Relaxed surfaces of Ni3Rh8 (C2/m)

Miller indices refer to the conventional cell with roughly a = 8.4 Å, b = 3.8 Å, c = 9.6 Å, beta = 105.9°. A slab's termination, or an adsorbate's site, needn't be the most stable one. Unless it was free, the lattice is the bulk crystal's, which may come from another functional.

A (101) slab (24 Ni and 64 Rh atoms), relaxed in r2SCAN:
88
Lattice="3.7428 0 0 0 28.4926 0 0 0 25.1101" pbc="T T F"
Ni 0 28.388 7.416
Rh 1.871 10.089 7.632
Rh 1.871 24.332 7.617
Rh 0 5.953 7.7
Rh 0 20.195 7.7
Ni 1.871 1.594 8.042
Ni 1.871 15.885 8.08
Rh 0 25.95 8.303
Rh 1.871 7.689 8.416
Rh 0 11.702 8.368
Rh 1.871 21.939 8.412
Rh 0 3.413 8.574
Rh 0 17.663 8.586
Rh 1.871 27.665 8.837
Rh 1.871 13.403 8.908
Ni 0 9.338 9.209
Ni 0 23.576 9.199
Rh 1.871 5.162 9.288
Rh 1.871 19.413 9.294
Rh 0 15.178 9.529
Rh 0 0.973 9.578
Ni 1.871 25.285 9.937
Ni 1.871 11.011 9.956
Rh 0 6.919 10.119
Rh 0 21.163 10.117
Rh 1.871 2.708 10.302
Rh 1.871 16.945 10.291
Ni 0 12.745 10.64
Ni 0 26.981 10.628
Rh 1.871 8.603 10.917
Rh 1.871 22.861 10.904
Rh 0 4.459 11.052
Rh 0 18.707 11.055
Rh 1.871 0.205 11.305
Rh 1.871 14.461 11.304
Rh 0 10.294 11.638
Rh 0 24.544 11.621
Ni 1.871 6.177 11.815
Ni 1.871 20.431 11.806
Rh 0 16.21 12.035
Rh 0 1.976 12.062
Rh 1.871 12.022 12.316
Rh 1.871 26.261 12.313
Ni 0 7.857 12.559
Ni 0 22.111 12.55
Rh 1.871 3.707 12.799
Rh 1.871 17.946 12.793
Rh 0 27.992 13.049
Rh 0 13.758 13.074
Ni 1.871 9.537 13.304
Ni 1.871 23.791 13.296
Rh 0 5.424 13.49
Rh 0 19.674 13.472
Rh 1.871 1.271 13.807
Rh 1.871 15.507 13.805
Rh 0 11.261 14.054
Rh 0 25.509 14.059
Rh 1.871 7.107 14.206
Rh 1.871 21.364 14.192
Ni 0 2.987 14.483
Ni 0 17.223 14.47
Rh 1.871 13.023 14.819
Rh 1.871 27.26 14.81
Rh 0 8.805 14.992
Rh 0 23.049 14.991
Ni 1.871 4.683 15.174
Ni 1.871 18.957 15.154
Rh 0 0.503 15.535
Rh 0 14.79 15.58
Rh 1.871 10.555 15.816
Rh 1.871 24.805 15.823
Ni 0 6.393 15.911
Ni 0 20.63 15.9
Rh 1.871 16.565 16.201
Rh 1.871 2.303 16.275
Rh 0 12.305 16.523
Rh 0 26.554 16.537
Rh 1.871 8.03 16.698
Rh 0 18.266 16.741
Rh 1.871 22.279 16.694
Rh 0 4.019 16.808
Ni 1.871 14.083 17.029
Ni 1.871 28.374 17.07
Rh 0 9.772 17.41
Rh 0 24.013 17.41
Rh 1.871 5.637 17.494
Rh 1.871 19.879 17.478
Ni 0 1.581 17.696

A (100) slab (18 Ni and 48 Rh atoms), relaxed in r2SCAN:
66
Lattice="3.7428 0 0 0 19.0571 0 0 0 26.4169" pbc="T T F"
Ni 0 18.924 7.431
Ni 1.871 7.66 7.763
Ni 1.871 17.229 7.758
Rh 0 5.885 7.92
Rh 0 15.468 7.915
Rh 1.871 4.027 8.278
Rh 1.871 13.566 8.273
Rh 0 2.148 8.61
Rh 0 11.671 8.662
Rh 1.871 0.345 8.968
Rh 1.871 9.85 9.054
Rh 0 8.093 9.361
Rh 0 17.578 9.476
Rh 1.871 6.23 9.739
Rh 1.871 15.751 9.768
Rh 0 4.39 10.091
Rh 0 13.915 10.07
Rh 1.871 2.496 10.426
Rh 1.871 12.047 10.431
Ni 0 0.687 10.832
Ni 0 10.204 10.811
Ni 1.871 8.4 11.203
Ni 1.871 17.935 11.232
Ni 0 6.629 11.562
Ni 0 16.132 11.607
Rh 1.871 4.785 11.945
Rh 1.871 14.314 11.947
Rh 0 2.906 12.263
Rh 0 12.438 12.273
Rh 1.871 1.05 12.637
Rh 1.871 10.584 12.61
Rh 0 8.754 12.99
Rh 0 18.279 13.015
Rh 1.871 6.97 13.401
Rh 1.871 16.495 13.426
Rh 0 5.142 13.78
Rh 0 14.665 13.806
Rh 1.871 12.811 14.144
Rh 1.871 3.285 14.154
Rh 0 1.406 14.472
Rh 0 10.934 14.469
Ni 1.871 9.117 14.81
Ni 1.871 18.619 14.855
Ni 0 7.315 15.185
Ni 0 16.849 15.214
Ni 1.871 5.505 15.585
Ni 1.871 15.045 15.606
Rh 0 3.696 15.991
Rh 0 13.202 15.986
Rh 1.871 1.802 16.326
Rh 1.871 11.333 16.347
Rh 0 9.498 16.649
Rh 0 19.019 16.679
Rh 1.871 7.671 16.94
Rh 1.871 17.156 17.055
Rh 0 5.847 17.449
Rh 0 15.399 17.363
Rh 1.871 4.044 17.807
Rh 1.871 13.578 17.755
Rh 0 2.165 18.139
Rh 0 11.683 18.143
Rh 1.871 0.306 18.497
Rh 1.871 9.781 18.502
Ni 0 8.02 18.659
Ni 0 17.589 18.654
Ni 1.871 6.324 18.986
